Relaxed surfaces of NdZn3V4O12 (Im-3)

Miller indices refer to the conventional cell with roughly a = 7.4 Å. A slab's termination, or an adsorbate's site, needn't be the most stable one. Unless it was free, the lattice is the bulk crystal's, which may come from another functional.

A (211) slab (4 Nd, 48 O, 16 V and 12 Zn atoms, net moment 20 μB), relaxed in r2SCAN with the first 31 atoms held:
80
Lattice="6.414 0 0 0.0443 10.4656 0 0 0 28.4469" pbc="T T F"
O 2.595 8.868 12.002
O 2.059 6.124 12.215
O 4.326 4.545 12.438
V 1.016 2.585 12.504
Zn 4.223 2.585 12.504
V 1.039 7.818 12.504
Zn 4.246 7.818 12.504
O 4.12 0.625 12.571
O 6.432 9.512 12.793
O 5.896 6.768 13.006
O 0.403 4.277 13.373
O 2.515 2.511 13.704
O 0.014 1.533 13.794
Zn 2.088 5.197 14.012
V 5.295 5.197 14.013
Nd 2.11 10.43 14.013
V 5.317 10.43 14.013
O 4.161 8.861 14.231
O 1.66 7.883 14.321
O 3.771 6.117 14.653
O 4.693 3.626 15.02
O 4.156 0.882 15.232
V 3.136 2.576 15.521
Zn 6.343 2.576 15.521
V 3.158 7.809 15.521
Zn 6.365 7.809 15.521
O 0.054 9.769 15.455
O 6.262 5.848 15.588
O 2.116 4.27 15.81
O 1.58 1.526 16.023
O 2.545 9.501 16.39
O 1.892 0.246 6.868
Nd 3.954 10.288 7.941
O 6.104 8.976 8.013
V 0.786 10.38 8.078
O 5.835 1.189 8.232
O 3.805 7.936 8.456
O 0.484 3.474 9.006
O 1.998 9.77 9.342
V 5.35 2.694 9.423
Zn 2.13 7.708 9.448
Zn 2.089 2.687 9.535
O 3.549 1.518 9.57
O 2.153 5.725 9.615
V 5.208 8.014 9.55
O 4.417 4.144 9.751
O 4.786 9.672 10.273
O 0.409 7.556 10.401
O 4.396 6.762 10.79
V 3.158 5.23 10.912
Nd 0.024 5.195 11.002
V 3.063 10.452 10.974
O 5.823 2.373 11.202
Zn 6.069 0.281 11.267
O 2.011 3.642 11.259
O 1.523 0.926 11.572
O 4.732 7.635 16.706
O 2.205 6.783 16.782
Nd 4.203 5.18 17.028
V 0.997 5.266 17.001
V 0.989 0.01 17.173
Zn 4.018 0.086 17.167
O 6.18 3.667 17.202
O 3.732 2.613 17.481
O 5.739 0.905 17.692
O 0.553 8.768 18.15
O 1.965 0.619 18.443
O 2.147 4.542 18.43
O 6.195 6.123 18.406
V 5.36 7.928 18.406
Zn 2.399 8.122 18.351
V 5.427 2.539 18.453
Zn 2.005 2.554 18.502
O 4.182 9.155 18.736
O 3.589 6.738 19.182
O 0.299 2.738 19.605
O 4.508 4.186 19.653
Zn 6.393 4.783 19.941
V 2.974 5.233 19.929
O 1.587 5.207 20.93

A (110) slab (2 Nd, 24 O, 8 V and 6 Zn atoms, net moment 10 μB), relaxed in r2SCAN with the first 16 atoms held:
40
Lattice="6.414 0 0 -2.1744 6.0342 0 0 0 25.3394" pbc="T T F"
O -0.119 4.59 10.769
Nd 0 0 11.425
V 3.207 0 11.425
V -1.087 3.017 11.425
Zn 2.119 3.017 11.425
O 4.359 1.444 12.081
O 0.436 2.38 12.347
O 2.148 4.817 12.347
O 2.051 0.223 12.993
O 4.725 4.029 12.993
O 5.964 0.316 13.971
V 1.049 1.516 14.041
Zn 4.256 1.516 14.041
Zn -0.038 4.533 14.041
V 3.169 4.533 14.041
O 2.547 2.717 14.112
O 2.526 0.996 7.876
O 4.159 3.32 7.876
O 1.484 3.464 8.604
V 1.243 1.538 8.839
Zn 4.263 1.511 8.776
V 3.214 4.344 8.839
Zn -0.094 4.573 8.799
O -1.701 5.701 8.875
O -0.495 2.013 9.754
O 2.178 5.818 9.754
O 2.048 1.28 10.483
O 3.73 3.674 10.483
O 0.01 2.833 15.073
O 1.578 5.064 15.073
O 1.578 0.791 15.993
O 4.049 1.662 16.041
O 4.03 4.281 15.993
V -1.021 3.032 16.588
Nd 2.008 3.096 16.567
V 1.041 5.967 16.588
Zn 6.286 0.09 16.803
O -0.006 4.511 17.164
O -0.191 1.942 17.633
O 2.348 5.555 17.633

A (100) slab (6 Nd, 72 O, 24 V and 18 Zn atoms, net moment 30 μB), relaxed in r2SCAN with the first 40 atoms held:
120
Lattice="10.4963 0 0 0.0541 10.4655 0 0 0 25.22" pbc="T T F"
Zn 0 0 11.447
Nd 5.248 0 11.447
O 7.76 0.656 11.447
O 5.798 2.546 11.447
Zn 2.638 2.616 11.447
Zn 7.886 2.616 11.447
O 9.974 2.687 11.447
O 8.012 4.577 11.447
Nd 0.027 5.233 11.447
Zn 5.276 5.232 11.447
O 2.538 5.889 11.447
O 0.577 7.779 11.447
Zn 2.665 7.849 11.447
Zn 7.913 7.849 11.447
O 4.753 7.92 11.447
O 2.791 9.809 11.447
O 3.698 1.568 12.809
O 1.577 3.665 12.809
O 8.973 6.801 12.809
O 6.852 8.898 12.809
O 1.012 0.922 12.937
O 4.264 4.311 12.937
O 6.287 6.154 12.937
O 9.539 9.544 12.937
V 2.624 0 13.291
V 7.872 0 13.291
V 0.014 2.616 13.291
V 5.262 2.616 13.291
V 2.651 5.233 13.291
V 7.899 5.233 13.291
V 0.041 7.849 13.291
V 5.289 7.849 13.291
O 6.26 0.922 13.645
O 9.512 4.311 13.645
O 1.039 6.154 13.645
O 4.291 9.544 13.645
O 8.946 1.568 13.773
O 6.825 3.665 13.773
O 3.725 6.801 13.773
O 1.604 8.898 13.773
O 2.605 0.558 7.733
O 7.88 5.791 7.733
O 0.618 2.398 7.829
Zn 2.613 2.602 7.754
O 4.654 2.591 7.75
O 2.826 4.581 7.793
O 5.893 7.631 7.829
Zn 7.888 7.835 7.754
O 9.93 7.824 7.75
O 8.101 9.814 7.793
Nd 5.235 5.203 7.9
Nd 10.51 10.435 7.9
Zn 4.643 0.618 7.98
Zn 9.918 5.851 7.98
Zn 8.188 3.007 8.169
Zn 2.967 8.239 8.169
O 8.964 1.508 8.952
O 6.707 3.751 9.017
O 3.743 6.741 8.952
O 1.486 8.984 9.017
O 9.506 4.247 9.119
O 4.285 9.479 9.119
O 6.209 0.96 9.275
O 0.988 6.193 9.275
V 0.109 2.648 9.527
V 2.565 5.209 9.45
V 5.384 7.881 9.527
V 7.841 10.442 9.45
V 5.224 2.635 9.65
V 10.499 7.868 9.65
V 2.553 0.072 9.668
V 7.828 5.305 9.668
O 4.289 4.342 9.943
O 9.564 9.575 9.943
O 0.947 0.947 9.976
O 6.223 6.18 9.976
O 3.686 1.578 10.126
O 1.584 3.678 10.103
O 8.961 6.811 10.126
O 6.859 8.91 10.103
Zn 2.637 2.614 14.978
Zn 7.912 7.847 14.978
O 2.561 0.656 15.123
O 0.628 2.497 15.131
O 4.644 2.73 15.124
O 2.706 4.57 15.125
O 7.836 5.889 15.123
O 5.903 7.729 15.131
O 9.919 7.962 15.124
O 7.981 9.802 15.125
Nd -0.001 0 15.201
Zn 0.031 5.227 15.205
Nd 5.274 5.232 15.201
Zn 5.306 10.46 15.205
Zn 7.898 2.622 15.328
Zn 2.676 7.854 15.328
O 9.385 4.173 16.545
O 4.164 9.405 16.545
O 6.383 1.049 16.553
O 9.049 1.509 16.624
O 6.721 3.714 16.617
O 1.162 6.281 16.553
O 3.828 6.742 16.624
O 1.5 8.946 16.617
V 2.629 0.114 16.903
V 5.176 2.532 16.893
V 0.105 2.695 16.901
V 2.65 5.118 16.906
V 7.904 5.347 16.903
V 10.451 7.765 16.893
V 5.38 7.928 16.901
V 7.925 10.351 16.906
O 1.167 1.023 17.29
O 4.108 4.198 17.284
O 6.442 6.256 17.29
O 9.383 9.43 17.284
O 3.897 1.482 17.421
O 1.374 3.744 17.436
O 9.172 6.715 17.421
O 6.649 8.977 17.436

A (310) slab (6 Nd, 72 O, 24 V and 18 Zn atoms, net moment 30 μB), relaxed in r2SCAN with the first 46 atoms held:
120
Lattice="7.3747 0 0 -3.6873 11.7321 0 0 0 29.3901" pbc="T T F"
O 2.325 3.982 12.03
O 5.049 3.982 12.03
O 3.687 6.401 12.178
O -1.489 10.453 12.267
O 1.489 10.453 12.267
O 0 2.52 12.442
V 1.844 2.34 12.951
V 5.531 2.34 12.951
Zn 0 8.206 12.951
Zn 3.687 8.206 12.951
O 3.687 2.161 13.462
O -1.49 5.959 13.636
O 1.49 5.959 13.636
O 3.687 10.012 13.725
O 1.362 0.698 13.873
O 6.013 0.698 13.873
Zn 0 4.68 14.121
Nd 3.687 4.68 14.122
V -1.844 10.546 14.122
V 1.844 10.546 14.122
O -1.362 8.662 14.371
O 1.362 8.662 14.371
O 0 11.081 14.519
O 1.489 3.401 14.608
O 5.885 3.401 14.608
O 3.687 7.2 14.782
Zn 0 1.154 15.292
Zn 3.687 1.154 15.292
V -1.844 7.02 15.292
V 1.844 7.02 15.292
O 0 6.841 15.803
O -2.198 10.639 15.977
O 2.198 10.639 15.977
O 3.687 2.96 16.066
O 2.325 5.378 16.213
O 5.049 5.378 16.213
V 1.844 3.494 16.463
V 5.531 3.494 16.463
Nd 0 9.36 16.463
Zn 3.687 9.36 16.462
O 1.362 1.61 16.712
O 6.013 1.61 16.712
O 0 4.029 16.86
O -2.198 8.081 16.949
O 2.198 8.081 16.949
O 3.687 0.148 17.123
O 3.72 4.98 7.641
O -0.035 5.061 8.083
V 1.959 4.708 8.303
V 5.417 4.7 8.354
O 3.791 0.962 8.679
Zn 3.704 9.919 8.703
Zn -0.126 10.881 8.809
O -2.267 8.44 8.909
O 2.253 8.485 8.919
O 2.16 3.162 9.192
O 5.185 3.17 9.277
Zn 3.682 7.125 9.287
O -2.155 11.129 9.341
V 1.91 1.31 9.512
Nd 0.003 7.103 9.513
O 2.266 11.135 9.501
V 5.476 1.271 9.577
O -0.029 1.73 9.767
O 2.186 5.864 9.769
O 5.194 5.85 9.798
O -0.002 9.47 9.979
Zn 3.671 3.586 10.625
V -1.848 9.351 10.637
V 1.85 9.402 10.596
Zn -0.016 3.478 10.651
O 3.695 9.371 11.08
O 0.004 5.316 11.193
O 2.252 1.249 11.309
O 5.136 1.251 11.313
O 1.328 7.732 11.514
O -1.351 7.752 11.512
Nd 0.01 0.014 11.829
V 1.851 5.879 11.785
V 5.526 5.859 11.792
Zn 3.678 0.04 12.103
Zn 3.699 5.842 17.649
V 1.863 11.625 17.607
V -1.799 11.722 17.636
Zn 0.05 5.826 17.691
O 5.183 3.634 18.328
O 2.144 3.651 18.334
O -3.61 11.58 18.255
O 0.021 7.692 18.372
O 1.48 10.078 18.446
Zn 3.672 2.424 18.605
O -1.334 10.036 18.595
Nd -0.024 2.359 18.838
V -1.796 8.169 18.814
V 1.82 8.262 18.884
O 2.368 6.309 19.041
O 5.06 6.422 19.067
O 5.098 1.046 19.16
O 2.271 1.111 19.195
O 3.721 8.788 19.419
O -0.053 4.816 19.474
Zn 3.981 10.652 20.043
V 1.807 4.657 20.138
V 5.52 4.522 20.273
O 3.738 4.551 20.454
O 1.455 8.185 20.597
Zn -0.468 9.972 20.554
O -1.383 8.251 20.746
O 1.422 2.876 20.844
O 5.897 3.008 20.824
V 5.255 0.746 20.874
O 6.981 0.667 20.967
V 2.139 1.233 21.02
Nd 3.717 6.952 20.968
Zn -0.014 6.865 21.059
O 1.125 10.888 21.096
O -1.865 11.224 21.247
O -1.564 5.677 21.537
O 1.569 5.699 21.488
O 3.802 1.528 21.634

A (321) slab (6 Nd, 72 O, 24 V and 18 Zn atoms, net moment 30 μB), relaxed in r2SCAN with the first 50 atoms held:
120
Lattice="6.414 0 0 2.1095 15.9506 0 0 0 29.3607" pbc="T T F"
O 3.757 13.374 12.001
O 2.533 0.047 12.129
O 1.978 2.75 12.389
O 4.286 4.269 12.502
V 0.994 6.258 12.842
Zn 4.201 6.258 12.842
Zn 2.049 14.234 12.842
V 5.256 14.234 12.842
O 4.117 8.247 13.182
O 6.424 9.767 13.294
O 5.869 12.47 13.554
O 0.409 0.867 13.699
O 4.246 1.886 13.729
O 6.754 15.093 13.682
V 3.13 3.409 13.831
Nd 6.337 3.409 13.831
Zn 4.185 11.384 13.832
V 7.392 11.384 13.831
O 2.014 4.932 13.934
O 5.852 5.951 13.964
O 1.615 7.676 13.98
O 2.501 10.299 14.109
O 1.946 13.002 14.369
O 4.253 14.521 14.481
Zn 2.059 0.56 14.821
V 5.266 0.56 14.821
V 3.114 8.535 14.821
Zn 6.321 8.535 14.821
O 1.975 2.549 15.161
O 4.282 4.068 15.274
O 3.727 6.772 15.534
O 4.613 9.395 15.662
O 6.79 11.119 15.678
O 4.214 12.138 15.708
Zn 2.043 5.686 15.811
V 5.25 5.686 15.811
V 3.098 13.661 15.811
Nd 6.305 13.661 15.811
O 3.71 0.253 15.944
O 8.396 15.184 15.914
O 5.887 1.977 15.96
O 6.773 4.6 16.089
O 6.218 7.304 16.348
O 2.111 8.823 16.461
V 0.972 2.837 16.801
Zn 4.179 2.837 16.801
Zn 2.027 10.812 16.801
V 5.234 10.812 16.801
O 1.942 12.801 17.141
O 4.25 14.32 17.254
O 6.566 5.024 6.857
O 2.376 3.129 7.612
Nd 4.53 4.416 7.825
O 4.686 2.035 7.887
V 1.291 4.475 7.991
O 2.603 5.708 8.37
O 8.393 15.491 8.596
Zn 6.304 1.56 8.822
V 3.254 1.876 8.978
O 6.506 3.695 9.142
O 1.545 7.797 9.59
O 1.618 1.267 9.674
O 4.898 5.767 9.764
V 3.09 6.946 9.842
O 4.536 12.158 9.766
O 4.037 0.352 9.879
O 2.108 13.207 9.865
V 7.529 14.806 9.921
O 3.639 3.399 9.96
Zn 6.346 6.937 9.96
Nd 4.143 14.815 9.981
O 4.036 8.307 10.443
O 6.296 9.935 10.644
V 5.368 4.012 10.833
Zn 6.307 11.91 10.771
V 3.208 12.063 10.856
O 6.178 13.897 10.939
Zn 2.339 4.252 11.17
O 2.143 15.486 11.304
O 5.799 2.225 11.416
O 2.649 6.285 11.541
O 6.884 4.832 11.682
V 1.007 1.211 11.839
O 6.407 7.554 11.827
V 5.268 9.15 11.779
O 1.566 11.534 11.84
Zn 4.213 1.086 11.865
Nd 1.99 9.123 11.866
O 4.025 10.637 11.959
O 1.462 0.986 17.55
O 2.609 3.696 17.584
V 3.052 0.131 17.671
Zn 6.006 0.295 17.662
O 2.172 6.466 17.672
O 4.646 5.412 17.754
Nd 4.193 7.944 17.799
V 7.384 8.083 17.784
O 6.223 9.52 17.87
O 3.606 10.478 17.911
O 5.79 12.199 18.039
O 4.271 1.281 18.192
O 6.485 3.217 18.219
O 6.727 14.717 18.191
V 2.953 5.099 18.659
Zn 6.39 5.071 18.709
Zn 4.199 13.068 18.804
V 7.658 13.269 18.778
O 6.259 7.05 19.027
O 2.214 8.684 19.37
Zn 6.007 10.665 19.608
O 7.834 11.389 19.613
O 2.594 13.868 19.575
V 3.004 10.408 19.667
O 1.698 5.098 19.857
O 3.898 6.538 20.188
O 4.847 9.112 20.151
O 4.194 11.561 20.231
Zn 2.015 7.031 20.587
V 5.445 7.492 20.628
O 6.817 7.278 21.625

A (110) slab (8 Nd, 96 O, 32 V and 24 Zn atoms, net moment 40 μB), relaxed in r2SCAN with the first 60 atoms held:
160
Lattice="6.414 0 0 2.2835 24.1367 0 0 0 25.9855" pbc="T T F"
Zn 0.023 0.016 11.425
V 3.229 0.016 11.425
V 1.109 3.033 11.425
Nd 4.316 3.033 11.425
V 5.404 6.05 11.425
Zn 2.197 6.05 11.425
V 3.284 9.067 11.425
Nd 6.491 9.067 11.425
V 1.164 12.084 11.425
Zn 4.371 12.084 11.425
Nd 2.251 15.101 11.425
V 5.458 15.101 11.425
V 3.338 18.118 11.425
Zn 6.546 18.118 11.425
Nd 4.426 21.135 11.425
V 7.633 21.135 11.425
O 6.371 4.476 12.081
O 2.132 10.511 12.081
O 4.306 16.545 12.081
O 6.48 22.579 12.081
O 6.407 1.816 12.347
O 3.881 5.412 12.347
O 2.168 7.85 12.347
O 6.055 11.447 12.347
O 4.342 13.884 12.347
O 1.815 17.481 12.347
O 6.517 19.918 12.347
O 3.99 23.515 12.347
O 3.831 1.027 12.993
O 2.265 3.256 12.993
O 6.005 7.061 12.993
O 4.439 9.29 12.993
O 1.766 13.095 12.993
O 6.614 15.324 12.993
O 3.94 19.13 12.993
O 2.374 21.358 12.993
Zn 2.18 1.532 14.041
V 5.387 1.532 14.041
O 4.766 3.349 13.971
V 3.268 4.549 14.041
Zn 6.475 4.549 14.041
V 1.148 7.566 14.041
Zn 4.355 7.566 14.041
O 6.94 9.383 13.971
Zn 2.235 10.583 14.041
V 5.442 10.583 14.041
V 3.322 13.6 14.041
Zn 6.529 13.6 14.041
O 2.701 15.417 13.971
Zn 4.409 16.617 14.041
V 7.616 16.617 14.041
Zn 2.289 19.634 14.041
V 5.497 19.634 14.041
O 4.875 21.451 13.971
V 3.377 22.652 14.041
Zn 6.584 22.652 14.041
O 1.769 5.749 14.112
O 3.943 11.783 14.112
O 6.118 17.818 14.112
O 8.292 23.852 14.112
O 4.229 0.918 7.899
O 2.337 13.747 7.918
O 6.746 15.739 7.916
O 4.579 18.024 7.88
O 2.88 3.409 7.991
O 8.121 21.996 7.953
O 1.023 5.589 8.126
O 3.614 11.199 8.133
O 0.789 0.438 8.348
O 3.044 6.771 8.252
O 5.454 12.669 8.314
O 7.086 18.72 8.441
O 6.053 8.745 8.571
Zn 6.875 13.891 8.634
Zn 2.492 1.511 8.662
V 2.794 4.898 8.738
V 3.642 13.121 8.74
V 5.2 19.366 8.742
O 4.044 20.771 8.692
V 5.624 1.202 8.829
V 1.221 7.403 8.769
V 5.363 10.739 8.769
Zn 4.367 16.408 8.812
Zn 1.912 20.183 8.832
V 3.291 22.642 8.766
Zn 4.508 7.697 8.878
V 7.411 16.972 8.866
Zn 6.582 22.586 8.878
Zn 6.192 4.547 8.964
Zn 2.206 10.557 9.111
O 6.179 2.763 9.674
O 4.294 14.769 9.739
O 2.616 16.937 9.725
O 4.974 23.158 9.707
O 4.554 5.033 9.772
O 2.136 8.764 9.835
O 6.952 11.067 9.855
O 6.493 20.869 9.927
O 4.881 0.612 10.418
O 2.123 4.388 10.416
O 2.82 12.646 10.395
O 6.522 16.47 10.41
O 6.895 6.745 10.454
O 4.473 10.251 10.46
O 4.908 18.778 10.462
O 2.427 22.393 10.494
O 2.412 1.711 10.635
O 6.814 13.828 10.666
O 4.469 7.649 10.833
O 2.429 19.718 10.755
O 4.233 5.821 14.98
O 2.66 8.045 14.972
O 6.503 11.892 15.022
O 4.909 14.181 15.024
O 0.553 2.05 15.057
O 2.242 17.926 15.066
O 7.087 20.164 15.065
O 4.404 23.968 15.066
O 6.572 7.317 15.68
O 4.904 9.814 15.746
O 2.663 3.782 15.846
O 4.489 1.285 15.959
O 6.55 4.678 16
O 2.444 10.661 15.988
O 2.483 13.31 16
O 7.091 15.87 15.985
O 4.635 19.378 15.99
O 2.84 21.928 15.988
O 6.781 22.802 16.047
O 4.628 16.763 16.054
V 7.531 12.039 16.535
V 3.139 0.045 16.585
Nd 0.104 0.102 16.565
V 1.068 2.977 16.578
Nd 2.321 6.216 16.589
V 5.453 14.978 16.566
V 3.275 18.113 16.579
Nd 6.653 18.176 16.57
V 7.621 21.059 16.584
Zn 4.389 3.167 16.722
Zn 6.554 9.078 16.664
Nd 4.477 12.027 16.694
Zn 2.38 15.156 16.795
Zn 4.545 21.224 16.799
V 5.547 6.051 16.892
V 3.367 9.166 16.938
O 4.332 7.596 17.118
O 6.479 13.522 17.117
O 2.253 19.602 17.145
O 2.11 1.522 17.163
O 4.314 4.994 17.531
O 1.87 8.496 17.461
O 6.692 10.93 17.521
O 6.14 2.561 17.572
O 4.152 14.629 17.62
O 2.438 17.033 17.618
O 6.313 20.656 17.625
O 4.603 23.083 17.624
O 6.672 6.191 18.068
O 3.844 10.218 18.125
